Relaxed structures from a DFT study of the reaction SiH3* → SiH2* + H* (decomposition of an adsorbed fragment; the group's H moves to a surface Si atom that is three or more bonds from its site, and its Si atom bonds to a surface Si atom that is two bonds from its site) at the two atoms of one dimer (Si-SiH3 and Si-H) on otherwise clean Si(001)-2×1, with one C atom just under the site

They can include metastable forms and reference structures, such as a clean host or a free molecule. Learned potentials proposed many of the starting structures, and made any amorphous part.

A slab (CH36Si112), relaxed in r2SCAN+rVV10 with the first 64 atoms held:
149
Lattice="15.3748 0 0 0 15.3748 0 0 0 25" pbc="T T F"
H 1.922 0.789 6
H 5.766 0.789 6
H 9.609 0.789 6
H 13.453 0.789 6
H 1.922 3.055 6
H 5.766 3.055 6
H 9.609 3.055 6
H 13.453 3.055 6
H 1.922 4.633 6
H 5.766 4.633 6
H 9.609 4.633 6
H 13.453 4.633 6
H 1.922 6.899 6
H 5.766 6.899 6
H 9.609 6.899 6
H 13.453 6.899 6
H 1.922 8.476 6
H 5.766 8.476 6
H 9.609 8.476 6
H 13.453 8.476 6
H 1.922 10.742 6
H 5.766 10.742 6
H 9.609 10.742 6
H 13.453 10.742 6
H 1.922 12.32 6
H 5.766 12.32 6
H 9.609 12.32 6
H 13.453 12.32 6
H 1.922 14.586 6
H 5.766 14.586 6
H 9.609 14.586 6
H 13.453 14.586 6
Si 1.922 1.922 6.968
Si 5.766 1.922 6.968
Si 9.609 1.922 6.968
Si 13.453 1.922 6.968
Si 1.922 5.766 6.968
Si 5.766 5.766 6.968
Si 9.609 5.766 6.968
Si 13.453 5.766 6.968
Si 1.922 9.609 6.968
Si 5.766 9.609 6.968
Si 9.609 9.609 6.968
Si 13.453 9.609 6.968
Si 1.922 13.453 6.968
Si 5.766 13.453 6.968
Si 9.609 13.453 6.968
Si 13.453 13.453 6.968
Si 0 1.922 8.327
Si 3.844 1.922 8.327
Si 7.687 1.922 8.327
Si 11.531 1.922 8.327
Si 0 5.766 8.327
Si 3.844 5.766 8.327
Si 7.687 5.766 8.327
Si 11.531 5.766 8.327
Si 0 9.609 8.327
Si 3.844 9.609 8.327
Si 7.687 9.609 8.327
Si 11.531 9.609 8.327
Si 0 13.453 8.327
Si 3.844 13.453 8.327
Si 7.687 13.453 8.327
Si 11.531 13.453 8.327
Si 7.642 -0.001 9.693
Si 11.548 0.006 9.696
Si 15.305 0.002 9.685
Si 7.66 3.834 9.651
Si 11.581 3.847 9.692
Si 15.365 3.844 9.694
Si 3.917 3.854 9.68
Si 3.896 7.677 9.696
Si 7.649 7.699 9.662
Si 11.574 7.682 9.674
Si 15.348 7.686 9.674
Si 3.882 11.532 9.674
Si 7.647 11.531 9.678
Si 11.551 11.527 9.707
Si 15.327 11.531 9.696
Si 3.863 15.372 9.69
Si 1.972 3.848 10.946
Si 9.596 3.845 10.921
Si 1.924 7.672 10.944
Si 9.604 7.681 10.911
Si 1.93 11.529 10.938
Si 1.887 15.371 10.939
Si 9.591 0.01 10.979
Si 9.579 11.517 10.978
Si 13.477 3.836 11.143
Si 5.817 3.861 11.124
Si 5.799 7.678 11.147
Si 13.462 7.69 11.109
Si 5.765 11.534 11.12
Si 5.751 15.363 11.143
Si 13.424 0.016 11.158
Si 13.439 11.529 11.17
Si 9.473 5.768 12.216
Si 1.911 1.92 12.262
Si 9.58 1.952 12.284
Si 2.043 5.761 12.292
Si 1.918 9.603 12.256
Si 9.547 9.569 12.271
Si 1.903 13.449 12.268
Si 9.579 13.45 12.298
Si 5.735 1.931 12.509
Si 6.122 5.764 12.545
Si 13.496 5.778 12.506
Si 5.754 9.62 12.522
Si 5.749 13.437 12.55
Si 13.416 1.938 12.59
Si 13.448 9.579 12.555
Si 13.428 13.467 12.571
C 7.925 5.777 13.359
Si 11.394 5.771 13.64
Si 0.103 1.828 13.81
Si 11.343 1.929 13.828
Si 3.734 2.028 13.785
Si 7.717 2.111 13.786
Si 3.965 5.665 13.802
Si 0.166 5.874 13.789
Si 0.115 9.481 13.802
Si 7.748 9.518 13.795
Si 11.382 9.52 13.772
Si 3.737 9.717 13.774
Si 3.721 13.333 13.797
Si 7.763 13.346 13.826
Si 0.091 13.565 13.812
Si 11.391 13.562 13.833
Si 1.035 3.851 14.531
Si 2.947 7.652 14.51
Si 0.974 11.526 14.529
Si 10.487 11.524 14.544
Si 2.859 15.373 14.532
Si 8.628 0.064 14.573
Si 8.284 4.313 14.64
Si 8.234 7.273 14.626
Si 10.678 3.946 14.895
Si 10.628 7.575 14.898
Si 10.841 0.052 15.2
Si 3.275 3.859 15.231
Si 8.279 11.429 15.182
Si 0.637 0.008 15.259
Si 0.714 7.671 15.253
Si 3.199 11.517 15.251
H 11.037 4.029 16.342
Si 7.474 5.784 16.315
H 11.016 7.546 16.338
H 5.985 5.76 16.4
H 8.044 5.787 17.686

A slab (CH36Si112), relaxed in r2SCAN+rVV10 with the first 64 atoms held:
149
Lattice="15.3748 0 0 0 15.3748 0 0 0 25" pbc="T T F"
H 1.922 0.789 6
H 5.766 0.789 6
H 9.609 0.789 6
H 13.453 0.789 6
H 1.922 3.055 6
H 5.766 3.055 6
H 9.609 3.055 6
H 13.453 3.055 6
H 1.922 4.633 6
H 5.766 4.633 6
H 9.609 4.633 6
H 13.453 4.633 6
H 1.922 6.899 6
H 5.766 6.899 6
H 9.609 6.899 6
H 13.453 6.899 6
H 1.922 8.476 6
H 5.766 8.476 6
H 9.609 8.476 6
H 13.453 8.476 6
H 1.922 10.742 6
H 5.766 10.742 6
H 9.609 10.742 6
H 13.453 10.742 6
H 1.922 12.32 6
H 5.766 12.32 6
H 9.609 12.32 6
H 13.453 12.32 6
H 1.922 14.586 6
H 5.766 14.586 6
H 9.609 14.586 6
H 13.453 14.586 6
Si 1.922 1.922 6.968
Si 5.766 1.922 6.968
Si 9.609 1.922 6.968
Si 13.453 1.922 6.968
Si 1.922 5.766 6.968
Si 5.766 5.766 6.968
Si 9.609 5.766 6.968
Si 13.453 5.766 6.968
Si 1.922 9.609 6.968
Si 5.766 9.609 6.968
Si 9.609 9.609 6.968
Si 13.453 9.609 6.968
Si 1.922 13.453 6.968
Si 5.766 13.453 6.968
Si 9.609 13.453 6.968
Si 13.453 13.453 6.968
Si 0 1.922 8.327
Si 3.844 1.922 8.327
Si 7.687 1.922 8.327
Si 11.531 1.922 8.327
Si 0 5.766 8.327
Si 3.844 5.766 8.327
Si 7.687 5.766 8.327
Si 11.531 5.766 8.327
Si 0 9.609 8.327
Si 3.844 9.609 8.327
Si 7.687 9.609 8.327
Si 11.531 9.609 8.327
Si 0 13.453 8.327
Si 3.844 13.453 8.327
Si 7.687 13.453 8.327
Si 11.531 13.453 8.327
Si 3.863 -0.001 9.684
Si 7.648 0.001 9.697
Si 11.522 0.005 9.712
Si 15.302 0.001 9.684
Si 0.002 3.845 9.687
Si 7.671 3.833 9.656
Si 11.586 3.85 9.686
Si 3.923 3.853 9.679
Si 3.888 7.678 9.689
Si 7.647 7.696 9.659
Si 11.558 7.683 9.684
Si 15.343 7.687 9.672
Si 3.89 11.532 9.675
Si 7.662 11.531 9.682
Si 11.558 11.525 9.703
Si 15.335 11.53 9.692
Si 1.979 3.847 10.945
Si 9.613 3.85 10.928
Si 1.919 7.675 10.943
Si 9.588 7.695 10.939
Si 1.936 11.528 10.936
Si 1.887 15.369 10.931
Si 9.573 0.004 11.032
Si 9.598 11.517 10.983
Si 13.489 3.841 11.124
Si 5.822 3.861 11.124
Si 5.788 7.681 11.129
Si 13.458 7.701 11.106
Si 5.775 11.536 11.118
Si 5.747 15.366 11.134
Si 13.416 0.001 11.155
Si 13.451 11.52 11.16
Si 9.45 5.762 12.221
Si 1.92 1.915 12.257
Si 9.555 1.977 12.319
Si 2.047 5.762 12.287
Si 1.916 9.604 12.257
Si 9.557 9.588 12.291
Si 9.578 13.429 12.335
Si 1.906 13.45 12.264
Si 5.736 1.929 12.508
Si 6.106 5.775 12.532
Si 13.518 5.779 12.484
Si 5.748 9.613 12.508
Si 5.746 13.445 12.543
Si 13.469 1.941 12.559
Si 13.432 9.581 12.562
Si 13.441 13.448 12.565
C 7.897 5.783 13.351
Si 11.425 5.797 13.613
Si 0.126 1.82 13.813
Si 3.738 2.026 13.785
Si 11.425 1.977 13.804
Si 7.707 2.088 13.794
Si 3.962 5.673 13.798
Si 0.173 5.873 13.785
Si 0.108 9.484 13.799
Si 7.731 9.47 13.784
Si 11.367 9.578 13.777
Si 3.739 9.718 13.771
Si 3.723 13.338 13.791
Si 7.753 13.408 13.818
Si 11.413 13.358 13.82
Si 0.099 13.559 13.809
Si 1.043 3.851 14.529
Si 2.945 7.658 14.51
Si 0.983 11.522 14.528
Si 2.855 15.373 14.529
Si 8.224 4.311 14.623
Si 8.25 7.265 14.612
Si 10.61 3.963 14.695
Si 10.675 0.001 14.756
Si 8.429 0.073 14.771
Si 10.648 7.594 14.876
Si 8.384 11.419 15.018
Si 10.769 11.456 15.018
Si 3.281 3.862 15.224
Si 0.713 7.674 15.244
Si 3.209 11.52 15.247
Si 0.634 -0.001 15.267
Si 7.508 5.801 16.323
H 11.01 7.517 16.323
H 6.022 5.78 16.448
H 7.831 11.442 16.402
H 8.119 5.799 17.677

A slab (CH36Si112, net moment 2 μB), relaxed in r2SCAN+rVV10 with the first 64 atoms held:
149
Lattice="15.3748 0 0 0 15.3748 0 0 0 25" pbc="T T F"
H 1.922 0.789 6
H 5.766 0.789 6
H 9.609 0.789 6
H 13.453 0.789 6
H 1.922 3.055 6
H 5.766 3.055 6
H 9.609 3.055 6
H 13.453 3.055 6
H 1.922 4.633 6
H 5.766 4.633 6
H 9.609 4.633 6
H 13.453 4.633 6
H 1.922 6.899 6
H 5.766 6.899 6
H 9.609 6.899 6
H 13.453 6.899 6
H 1.922 8.476 6
H 5.766 8.476 6
H 9.609 8.476 6
H 13.453 8.476 6
H 1.922 10.742 6
H 5.766 10.742 6
H 9.609 10.742 6
H 13.453 10.742 6
H 1.922 12.32 6
H 5.766 12.32 6
H 9.609 12.32 6
H 13.453 12.32 6
H 1.922 14.586 6
H 5.766 14.586 6
H 9.609 14.586 6
H 13.453 14.586 6
Si 1.922 1.922 6.968
Si 5.766 1.922 6.968
Si 9.609 1.922 6.968
Si 13.453 1.922 6.968
Si 1.922 5.766 6.968
Si 5.766 5.766 6.968
Si 9.609 5.766 6.968
Si 13.453 5.766 6.968
Si 1.922 9.609 6.968
Si 5.766 9.609 6.968
Si 9.609 9.609 6.968
Si 13.453 9.609 6.968
Si 1.922 13.453 6.968
Si 5.766 13.453 6.968
Si 9.609 13.453 6.968
Si 13.453 13.453 6.968
Si 0 1.922 8.327
Si 3.844 1.922 8.327
Si 7.687 1.922 8.327
Si 11.531 1.922 8.327
Si 0 5.766 8.327
Si 3.844 5.766 8.327
Si 7.687 5.766 8.327
Si 11.531 5.766 8.327
Si 0 9.609 8.327
Si 3.844 9.609 8.327
Si 7.687 9.609 8.327
Si 11.531 9.609 8.327
Si 0 13.453 8.327
Si 3.844 13.453 8.327
Si 7.687 13.453 8.327
Si 11.531 13.453 8.327
Si 7.643 -0.001 9.696
Si 11.529 0.004 9.706
Si 15.302 0.001 9.685
Si -0.001 3.846 9.689
Si 7.669 3.833 9.654
Si 11.588 3.849 9.687
Si 3.922 3.853 9.68
Si 3.887 7.677 9.692
Si 7.646 7.699 9.663
Si 11.561 7.684 9.682
Si 15.34 7.686 9.675
Si 3.886 11.532 9.673
Si 7.657 11.532 9.677
Si 11.56 11.526 9.701
Si 15.333 11.529 9.692
Si 3.861 15.373 9.686
Si 1.978 3.849 10.946
Si 9.61 3.848 10.922
Si 1.918 7.673 10.944
Si 9.591 7.692 10.931
Si 1.934 11.528 10.935
Si 1.886 15.371 10.936
Si 9.576 0.006 11.012
Si 9.594 11.525 10.971
Si 13.487 3.842 11.131
Si 5.822 3.86 11.125
Si 5.789 7.675 11.135
Si 13.455 7.692 11.113
Si 5.772 11.536 11.115
Si 5.745 15.368 11.137
Si 13.417 0.009 11.155
Si 13.45 11.52 11.161
Si 9.463 5.764 12.221
Si 1.917 1.918 12.26
Si 9.563 1.969 12.3
Si 2.041 5.762 12.292
Si 1.913 9.604 12.255
Si 9.557 9.592 12.276
Si 1.906 13.449 12.264
Si 9.579 13.436 12.316
Si 5.741 1.931 12.513
Si 6.115 5.767 12.539
Si 13.496 5.775 12.503
Si 5.743 9.615 12.505
Si 5.744 13.443 12.54
Si 13.447 1.943 12.569
Si 13.435 9.58 12.561
Si 13.443 13.454 12.561
C 7.911 5.777 13.356
Si 11.397 5.763 13.64
Si 0.116 1.825 13.81
Si 3.738 2.026 13.784
Si 11.389 1.989 13.802
Si 7.724 2.091 13.79
Si 3.963 5.667 13.801
Si 0.163 5.872 13.789
Si 0.109 9.482 13.801
Si 7.73 9.476 13.776
Si 11.366 9.553 13.775
Si 3.735 9.715 13.769
Si 3.722 13.335 13.792
Si 7.755 13.416 13.81
Si 11.409 13.413 13.812
Si 0.098 13.56 13.809
Si 1.037 3.852 14.531
Si 2.944 7.652 14.509
Si 0.982 11.521 14.527
Si 2.859 15.373 14.529
Si 8.253 4.306 14.638
Si 8.251 7.262 14.623
Si 10.708 0.02 14.841
Si 8.411 0.075 14.849
Si 10.646 3.956 14.868
Si 10.649 7.584 14.882
Si 8.354 11.431 15.016
Si 10.754 11.473 14.967
Si 3.277 3.859 15.227
Si 0.712 7.672 15.249
Si 3.208 11.516 15.248
Si 0.637 0.003 15.261
Si 7.475 5.793 16.315
H 11.02 7.538 16.328
H 5.986 5.788 16.407
H 7.836 11.449 16.414
H 8.053 5.801 17.683

A slab (CH36Si112), relaxed in r2SCAN+rVV10 with the first 64 atoms held:
149
Lattice="15.3748 0 0 0 15.3748 0 0 0 25" pbc="T T F"
H 1.922 0.789 6
H 5.766 0.789 6
H 9.609 0.789 6
H 13.453 0.789 6
H 1.922 3.055 6
H 5.766 3.055 6
H 9.609 3.055 6
H 13.453 3.055 6
H 1.922 4.633 6
H 5.766 4.633 6
H 9.609 4.633 6
H 13.453 4.633 6
H 1.922 6.899 6
H 5.766 6.899 6
H 9.609 6.899 6
H 13.453 6.899 6
H 1.922 8.476 6
H 5.766 8.476 6
H 9.609 8.476 6
H 13.453 8.476 6
H 1.922 10.742 6
H 5.766 10.742 6
H 9.609 10.742 6
H 13.453 10.742 6
H 1.922 12.32 6
H 5.766 12.32 6
H 9.609 12.32 6
H 13.453 12.32 6
H 1.922 14.586 6
H 5.766 14.586 6
H 9.609 14.586 6
H 13.453 14.586 6
Si 1.922 1.922 6.968
Si 5.766 1.922 6.968
Si 9.609 1.922 6.968
Si 13.453 1.922 6.968
Si 1.922 5.766 6.968
Si 5.766 5.766 6.968
Si 9.609 5.766 6.968
Si 13.453 5.766 6.968
Si 1.922 9.609 6.968
Si 5.766 9.609 6.968
Si 9.609 9.609 6.968
Si 13.453 9.609 6.968
Si 1.922 13.453 6.968
Si 5.766 13.453 6.968
Si 9.609 13.453 6.968
Si 13.453 13.453 6.968
Si 0 1.922 8.327
Si 3.844 1.922 8.327
Si 7.687 1.922 8.327
Si 11.531 1.922 8.327
Si 0 5.766 8.327
Si 3.844 5.766 8.327
Si 7.687 5.766 8.327
Si 11.531 5.766 8.327
Si 0 9.609 8.327
Si 3.844 9.609 8.327
Si 7.687 9.609 8.327
Si 11.531 9.609 8.327
Si 0 13.453 8.327
Si 3.844 13.453 8.327
Si 7.687 13.453 8.327
Si 11.531 13.453 8.327
Si 3.854 -0.001 9.683
Si 7.626 0.001 9.685
Si 11.532 0.004 9.7
Si 15.299 0 9.687
Si 0.003 3.846 9.689
Si 7.671 3.832 9.655
Si 11.596 3.85 9.683
Si 3.926 3.852 9.683
Si 3.885 7.676 9.693
Si 7.639 7.697 9.658
Si 11.56 7.685 9.684
Si 15.333 7.687 9.68
Si 3.892 11.533 9.677
Si 7.664 11.532 9.683
Si 11.568 11.525 9.703
Si 15.333 11.53 9.696
Si 1.98 3.848 10.946
Si 9.62 3.852 10.912
Si 1.915 7.672 10.944
Si 9.58 7.688 10.921
Si 1.937 11.529 10.936
Si 1.882 15.371 10.938
Si 9.564 0.015 10.977
Si 9.607 11.522 10.978
Si 13.491 3.843 11.129
Si 5.827 3.853 11.13
Si 5.789 7.669 11.137
Si 13.446 7.699 11.128
Si 5.782 11.541 11.123
Si 5.735 15.372 11.133
Si 13.411 0.003 11.159
Si 13.452 11.519 11.174
Si 9.473 5.765 12.217
Si 1.917 1.918 12.261
Si 9.543 1.963 12.272
Si 2.042 5.761 12.293
Si 1.913 9.604 12.255
Si 9.582 9.581 12.284
Si 1.908 13.449 12.267
Si 9.579 13.457 12.298
Si 5.752 1.925 12.52
Si 6.122 5.76 12.544
Si 13.495 5.773 12.508
Si 5.737 9.613 12.503
Si 5.749 13.453 12.544
Si 13.445 1.94 12.563
Si 13.417 9.585 12.591
Si 13.428 13.453 12.578
C 7.924 5.754 13.359
Si 11.393 5.768 13.642
Si 0.114 1.826 13.811
Si 3.742 2.025 13.783
Si 7.745 2.016 13.795
Si 11.376 2.006 13.778
Si 3.966 5.664 13.802
Si 0.165 5.872 13.791
Si 7.715 9.424 13.784
Si 0.111 9.486 13.803
Si 11.342 9.602 13.83
Si 3.733 9.714 13.77
Si 3.727 13.34 13.797
Si 11.386 13.352 13.838
Si 0.099 13.557 13.812
Si 7.76 13.555 13.821
Si 2.862 0.001 14.536
Si 10.463 0.008 14.549
Si 1.04 3.852 14.531
Si 2.947 7.649 14.511
Si 0.992 11.522 14.531
Si 8.235 4.26 14.628
Si 8.278 7.221 14.638
Si 8.626 11.468 14.574
Si 10.631 3.959 14.898
Si 10.67 7.589 14.898
Si 8.251 0.099 15.186
Si 3.28 3.856 15.228
Si 0.715 7.674 15.248
Si 10.839 11.481 15.201
Si 0.637 0.003 15.26
Si 3.22 11.518 15.251
H 11.022 3.992 16.338
Si 7.471 5.752 16.314
H 11.026 7.506 16.346
H 5.982 5.769 16.4
H 8.041 5.754 17.685

A slab (CH36Si112), relaxed in r2SCAN+rVV10 with the first 64 atoms held:
149
Lattice="15.3748 0 0 0 15.3748 0 0 0 25" pbc="T T F"
H 1.922 0.789 6
H 5.766 0.789 6
H 9.609 0.789 6
H 13.453 0.789 6
H 1.922 3.055 6
H 5.766 3.055 6
H 9.609 3.055 6
H 13.453 3.055 6
H 1.922 4.633 6
H 5.766 4.633 6
H 9.609 4.633 6
H 13.453 4.633 6
H 1.922 6.899 6
H 5.766 6.899 6
H 9.609 6.899 6
H 13.453 6.899 6
H 1.922 8.476 6
H 5.766 8.476 6
H 9.609 8.476 6
H 13.453 8.476 6
H 1.922 10.742 6
H 5.766 10.742 6
H 9.609 10.742 6
H 13.453 10.742 6
H 1.922 12.32 6
H 5.766 12.32 6
H 9.609 12.32 6
H 13.453 12.32 6
H 1.922 14.586 6
H 5.766 14.586 6
H 9.609 14.586 6
H 13.453 14.586 6
Si 1.922 1.922 6.968
Si 5.766 1.922 6.968
Si 9.609 1.922 6.968
Si 13.453 1.922 6.968
Si 1.922 5.766 6.968
Si 5.766 5.766 6.968
Si 9.609 5.766 6.968
Si 13.453 5.766 6.968
Si 1.922 9.609 6.968
Si 5.766 9.609 6.968
Si 9.609 9.609 6.968
Si 13.453 9.609 6.968
Si 1.922 13.453 6.968
Si 5.766 13.453 6.968
Si 9.609 13.453 6.968
Si 13.453 13.453 6.968
Si 0 1.922 8.327
Si 3.844 1.922 8.327
Si 7.687 1.922 8.327
Si 11.531 1.922 8.327
Si 0 5.766 8.327
Si 3.844 5.766 8.327
Si 7.687 5.766 8.327
Si 11.531 5.766 8.327
Si 0 9.609 8.327
Si 3.844 9.609 8.327
Si 7.687 9.609 8.327
Si 11.531 9.609 8.327
Si 0 13.453 8.327
Si 3.844 13.453 8.327
Si 7.687 13.453 8.327
Si 11.531 13.453 8.327
Si 7.629 0.005 9.687
Si 11.541 0.006 9.701
Si 0.011 3.844 9.685
Si 7.648 3.832 9.652
Si 3.908 3.852 9.682
Si 11.597 3.851 9.683
Si 3.874 7.679 9.692
Si 7.633 7.692 9.666
Si 11.567 7.683 9.687
Si 15.349 7.69 9.676
Si 3.88 11.533 9.682
Si 7.653 11.532 9.688
Si 11.571 11.526 9.705
Si 15.341 11.529 9.699
Si 3.858 15.373 9.675
Si 15.314 15.373 9.68
Si 9.606 3.848 10.895
Si 9.587 7.69 10.93
Si 1.894 15.366 10.933
Si 9.574 0.012 10.98
Si 1.972 3.859 10.966
Si 1.915 7.676 10.961
Si 1.932 11.514 10.959
Si 9.604 11.523 10.975
Si 13.498 3.847 11.119
Si 5.805 3.863 11.13
Si 5.774 7.68 11.136
Si 13.462 7.712 11.114
Si 5.77 11.535 11.131
Si 5.735 15.368 11.127
Si 13.428 15.367 11.147
Si 13.456 11.515 11.172
Si 9.419 5.742 12.217
Si 1.922 1.91 12.251
Si 9.527 1.982 12.279
Si 2.066 5.764 12.304
Si 1.923 9.599 12.284
Si 9.573 9.587 12.292
Si 1.906 13.452 12.263
Si 9.576 13.454 12.308
Si 5.727 1.923 12.505
Si 13.508 1.934 12.536
Si 6.05 5.773 12.546
Si 13.564 5.783 12.479
Si 5.693 9.612 12.521
Si 5.734 13.456 12.542
Si 13.444 9.584 12.593
Si 13.452 13.451 12.574
C 7.867 5.763 13.349
Si 11.467 5.821 13.604
Si 0.146 1.825 13.816
Si 11.452 1.926 13.758
Si 3.734 2.02 13.785
Si 7.711 2.007 13.788
Si 3.915 5.754 13.807
Si 0.197 5.907 13.815
Si 7.69 9.43 13.772
Si 0.118 9.471 13.829
Si 3.695 9.64 13.803
Si 11.357 9.591 13.812
Si 3.717 13.341 13.8
Si 11.407 13.342 13.826
Si 0.113 13.558 13.817
Si 7.746 13.56 13.819
Si 1.045 3.874 14.519
Si 10.545 3.935 14.464
Si 0.995 11.51 14.52
Si 2.852 15.372 14.538
Si 10.443 15.352 14.542
Si 8.154 4.267 14.598
Si 8.249 7.228 14.621
Si 8.611 11.468 14.565
Si 10.638 7.586 14.883
Si 3.162 7.674 14.995
Si 8.239 0.105 15.19
Si 3.278 3.882 15.168
Si 3.216 11.505 15.214
Si 10.827 11.471 15.163
Si 0.629 0.002 15.275
Si 0.724 7.684 15.298
Si 7.523 5.761 16.336
H 11.011 7.466 16.323
H 3.798 7.717 16.349
H 6.043 5.735 16.502
H 8.186 5.742 17.664

A slab (CH36Si112), relaxed in r2SCAN+rVV10 with the first 64 atoms held:
149
Lattice="15.3748 0 0 0 15.3748 0 0 0 25" pbc="T T F"
H 1.922 0.789 6
H 5.766 0.789 6
H 9.609 0.789 6
H 13.453 0.789 6
H 1.922 3.055 6
H 5.766 3.055 6
H 9.609 3.055 6
H 13.453 3.055 6
H 1.922 4.633 6
H 5.766 4.633 6
H 9.609 4.633 6
H 13.453 4.633 6
H 1.922 6.899 6
H 5.766 6.899 6
H 9.609 6.899 6
H 13.453 6.899 6
H 1.922 8.476 6
H 5.766 8.476 6
H 9.609 8.476 6
H 13.453 8.476 6
H 1.922 10.742 6
H 5.766 10.742 6
H 9.609 10.742 6
H 13.453 10.742 6
H 1.922 12.32 6
H 5.766 12.32 6
H 9.609 12.32 6
H 13.453 12.32 6
H 1.922 14.586 6
H 5.766 14.586 6
H 9.609 14.586 6
H 13.453 14.586 6
Si 1.922 1.922 6.968
Si 5.766 1.922 6.968
Si 9.609 1.922 6.968
Si 13.453 1.922 6.968
Si 1.922 5.766 6.968
Si 5.766 5.766 6.968
Si 9.609 5.766 6.968
Si 13.453 5.766 6.968
Si 1.922 9.609 6.968
Si 5.766 9.609 6.968
Si 9.609 9.609 6.968
Si 13.453 9.609 6.968
Si 1.922 13.453 6.968
Si 5.766 13.453 6.968
Si 9.609 13.453 6.968
Si 13.453 13.453 6.968
Si 0 1.922 8.327
Si 3.844 1.922 8.327
Si 7.687 1.922 8.327
Si 11.531 1.922 8.327
Si 0 5.766 8.327
Si 3.844 5.766 8.327
Si 7.687 5.766 8.327
Si 11.531 5.766 8.327
Si 0 9.609 8.327
Si 3.844 9.609 8.327
Si 7.687 9.609 8.327
Si 11.531 9.609 8.327
Si 0 13.453 8.327
Si 3.844 13.453 8.327
Si 7.687 13.453 8.327
Si 11.531 13.453 8.327
Si 7.637 0 9.69
Si 11.524 0.005 9.708
Si 15.305 0 9.681
Si 0.005 3.845 9.686
Si 7.671 3.831 9.657
Si 11.59 3.85 9.685
Si 3.926 3.851 9.68
Si 3.886 7.678 9.688
Si 7.644 7.696 9.66
Si 11.556 7.683 9.685
Si 15.341 7.687 9.673
Si 3.895 11.534 9.678
Si 7.664 11.535 9.687
Si 11.56 11.526 9.704
Si 15.336 11.529 9.693
Si 3.862 15.373 9.683
Si 1.981 3.847 10.946
Si 9.617 3.843 10.926
Si 1.918 7.674 10.941
Si 9.587 7.695 10.941
Si 1.938 11.528 10.935
Si 1.888 15.369 10.932
Si 9.567 0.005 11.012
Si 9.604 11.532 10.99
Si 13.419 0 11.145
Si 13.491 3.842 11.122
Si 5.823 3.851 11.13
Si 5.784 7.68 11.129
Si 13.455 7.7 11.109
Si 5.78 11.545 11.128
Si 5.742 15.366 11.135
Si 13.452 11.519 11.161
Si 9.445 5.756 12.223
Si 1.923 1.915 12.256
Si 9.538 1.971 12.31
Si 2.042 5.763 12.288
Si 1.912 9.603 12.256
Si 9.55 9.594 12.29
Si 1.906 13.449 12.263
Si 9.558 13.446 12.341
Si 5.751 1.92 12.519
Si 13.474 1.935 12.548
Si 6.1 5.77 12.528
Si 13.514 5.777 12.487
Si 5.745 9.614 12.505
Si 13.431 9.582 12.565
Si 5.76 13.456 12.559
Si 13.446 13.453 12.558
C 7.888 5.771 13.349
Si 11.423 5.785 13.624
Si 0.125 1.819 13.809
Si 3.742 2.017 13.783
Si 7.727 2.001 13.812
Si 11.429 1.958 13.786
Si 3.959 5.669 13.798
Si 0.169 5.875 13.788
Si 0.106 9.483 13.8
Si 7.723 9.481 13.787
Si 11.362 9.572 13.781
Si 3.736 9.716 13.768
Si 3.724 13.339 13.791
Si 11.424 13.368 13.825
Si 7.764 13.508 13.847
Si 0.099 13.561 13.808
Si 1.038 3.851 14.526
Si 2.941 7.655 14.509
Si 0.98 11.522 14.527
Si 2.846 15.369 14.531
Si 8.196 4.268 14.605
Si 8.241 7.255 14.616
Si 10.493 15.368 14.592
Si 10.583 3.933 14.671
Si 10.639 7.587 14.879
Si 8.342 11.465 15.001
Si 10.733 11.469 14.994
Si 8.264 0.083 15.158
Si 3.276 3.855 15.217
Si 3.206 11.519 15.243
Si 0.624 0 15.271
Si 0.708 7.675 15.252
Si 7.509 5.769 16.314
H 11.004 7.517 16.325
H 6.023 5.758 16.448
H 7.822 11.46 16.399
H 8.124 5.762 17.667
